Relaxed crystal structures

InI2Br (P1), relaxed in r2SCAN+rVV10:
{"group": "P1", "cell": {"a": 7.039, "b": 7.13, "c": 7.801, "alpha": 90.73, "beta": 115.87, "gamma": 119.44}, "sites": [["In", "1a", 0, 0, 0], ["In", "1a", 0.3376, 0.6721, 0.0025], ["I", "1a", 0.1727, 0.2545, 0.7521], ["I", "1a", 0.1818, 0.4187, 0.2573], ["I", "1a", 0.5008, 0.9199, 0.7501], ["I", "1a", 0.8394, 0.589, 0.748], ["Br", "1a", 0.4523, 0.0467, 0.2335], ["Br", "1a", 0.8189, 0.777, 0.2318]]}

Cs2AgInBr6 (Fm-3m), relaxed in r2SCAN+rVV10:
{"group": "Fm-3m", "cell": {"a": 10.96}, "sites": [["Cs", "8c", 0.25, 0.25, 0.25], ["In", "4a", 0, 0, 0], ["Ag", "4b", 0.5, 0.5, 0.5], ["Br", "24e", 0.245, 0, 0]]}

Cs2AuInBr6 (Fm-3m), relaxed in r2SCAN+rVV10:
{"group": "Fm-3m", "cell": {"a": 10.948}, "sites": [["Cs", "8c", 0.25, 0.25, 0.25], ["In", "4a", 0, 0, 0], ["Au", "4b", 0.5, 0.5, 0.5], ["Br", "24e", 0.2475, 0, 0]]}

Cs2CuInBr6 (Fm-3m), relaxed in r2SCAN+rVV10:
{"group": "Fm-3m", "cell": {"a": 10.702}, "sites": [["Cs", "8c", 0.25, 0.25, 0.25], ["In", "4a", 0, 0, 0], ["Cu", "4b", 0.5, 0.5, 0.5], ["Br", "24e", 0.2536, 0, 0]]}

Rb2CuInBr6 (R-3), relaxed in r2SCAN+rVV10:
{"group": "R-3", "cell": {"a": 7.519, "c": 18.212}, "sites": [["Rb", "6c", 0, 0, 0.2495], ["Cu", "3a", 0, 0, 0], ["In", "3b", 0, 0, 0.5], ["Br", "18f", 0.005, 0.468, 0.7485]]}
